Relaxed structures from a DFT study of CH3N(CH)CH3 adsorbed on Rh(111)

They can include metastable forms and reference structures, such as a clean host or a free molecule. Learned potentials proposed many of the starting structures, and made any amorphous part.

A slab (C3H7NRh64), relaxed in rev-vdW-DF2 with the first 32 atoms held:
75
Lattice="10.7803 0 0 -5.3901 9.336 0 0 0 25" pbc="T T F"
Rh 0 1.556 6
Rh 2.695 1.556 6
Rh 5.39 1.556 6
Rh 8.085 1.556 6
Rh -1.347 3.89 6
Rh 1.347 3.89 6
Rh 4.043 3.89 6
Rh 6.738 3.89 6
Rh -2.695 6.224 6
Rh 0 6.224 6
Rh 2.695 6.224 6
Rh 5.39 6.224 6
Rh -4.043 8.558 6
Rh -1.348 8.558 6
Rh 1.348 8.558 6
Rh 4.043 8.558 6
Rh 1.347 0.778 8.2
Rh 4.043 0.778 8.2
Rh 6.738 0.778 8.2
Rh 9.433 0.778 8.2
Rh 0 3.112 8.2
Rh 2.695 3.112 8.2
Rh 5.39 3.112 8.2
Rh 8.085 3.112 8.2
Rh -1.347 5.446 8.2
Rh 1.347 5.446 8.2
Rh 4.043 5.446 8.2
Rh 6.738 5.446 8.2
Rh -2.695 7.78 8.2
Rh 0 7.78 8.2
Rh 2.695 7.78 8.2
Rh 5.39 7.78 8.2
Rh 1.342 2.341 10.361
Rh 4.038 2.336 10.369
Rh 6.732 2.335 10.363
Rh 9.426 2.337 10.365
Rh -2.697 4.673 10.366
Rh 0.001 4.675 10.371
Rh 2.686 4.676 10.366
Rh 5.381 4.673 10.365
Rh -1.343 7.005 10.366
Rh 1.342 6.996 10.368
Rh 4.028 7.003 10.365
Rh 6.732 7.003 10.375
Rh -2.692 9.332 10.361
Rh 0.009 9.327 10.383
Rh 2.678 9.327 10.386
Rh 5.379 9.333 10.362
Rh -0.005 1.556 12.529
Rh 2.682 1.558 12.529
Rh 5.377 1.581 12.529
Rh 8.085 1.578 12.529
Rh -1.359 3.894 12.537
Rh 1.342 3.859 12.519
Rh 4.035 3.892 12.537
Rh 6.73 3.9 12.53
Rh -2.688 6.223 12.535
Rh 5.369 6.225 12.535
Rh -4.051 8.56 12.531
Rh -1.381 8.574 12.52
Rh 4.057 8.571 12.517
Rh 0.001 6.217 12.642
Rh 2.68 6.215 12.643
Rh 1.339 8.604 12.617
C 1.339 6.523 14.144
N 1.339 7.91 14.64
H -0.768 7.97 14.882
H 3.448 7.969 14.872
H 1.333 5.781 14.968
C 0.138 8.24 15.446
C 2.545 8.241 15.44
H 0.132 9.317 15.659
H 2.552 9.319 15.651
H 0.161 7.667 16.39
H 2.526 7.669 16.385

A slab (C3H7NRh64), relaxed in rev-vdW-DF2 with the first 32 atoms held:
75
Lattice="10.7803 0 0 -5.3901 9.336 0 0 0 25" pbc="T T F"
Rh 0 1.556 6
Rh 2.695 1.556 6
Rh 5.39 1.556 6
Rh 8.085 1.556 6
Rh -1.347 3.89 6
Rh 1.347 3.89 6
Rh 4.043 3.89 6
Rh 6.738 3.89 6
Rh -2.695 6.224 6
Rh 0 6.224 6
Rh 2.695 6.224 6
Rh 5.39 6.224 6
Rh -4.043 8.558 6
Rh -1.348 8.558 6
Rh 1.348 8.558 6
Rh 4.043 8.558 6
Rh 1.347 0.778 8.2
Rh 4.043 0.778 8.2
Rh 6.738 0.778 8.2
Rh 9.433 0.778 8.2
Rh 0 3.112 8.2
Rh 2.695 3.112 8.2
Rh 5.39 3.112 8.2
Rh 8.085 3.112 8.2
Rh -1.347 5.446 8.2
Rh 1.347 5.446 8.2
Rh 4.043 5.446 8.2
Rh 6.738 5.446 8.2
Rh -2.695 7.78 8.2
Rh 0 7.78 8.2
Rh 2.695 7.78 8.2
Rh 5.39 7.78 8.2
Rh 2.691 0.011 10.37
Rh 5.38 0.01 10.367
Rh 8.078 0.003 10.364
Rh 10.774 0.004 10.365
Rh 1.347 2.34 10.364
Rh 6.728 2.34 10.362
Rh 9.427 2.339 10.364
Rh 4.035 2.352 10.383
Rh 0 4.672 10.366
Rh 2.698 4.666 10.38
Rh 5.371 4.665 10.384
Rh 8.072 4.672 10.367
Rh -1.356 7.007 10.365
Rh 1.344 7 10.365
Rh 4.038 7 10.364
Rh 6.726 7 10.369
Rh 5.386 1.548 12.527
Rh -0.011 1.559 12.532
Rh 2.678 1.554 12.534
Rh 8.083 1.557 12.526
Rh -1.359 3.895 12.533
Rh 1.316 3.892 12.527
Rh 6.743 3.897 12.528
Rh -2.702 6.23 12.534
Rh -0.013 6.232 12.532
Rh 5.384 6.238 12.534
Rh 2.677 6.253 12.523
Rh -4.052 8.563 12.534
Rh -1.357 8.56 12.534
Rh 1.337 8.565 12.532
Rh 4.034 8.566 12.532
Rh 4.041 3.892 12.728
C 3.776 4.069 14.636
H 2.913 4.679 14.946
H 5.407 1.881 14.976
H 6.439 3.335 15.102
C 5.621 2.776 15.591
N 4.428 3.609 15.692
H 5.937 2.46 16.593
H 3.102 4.564 17.014
C 3.997 3.932 17.054
H 3.768 3.008 17.604
H 4.798 4.471 17.581
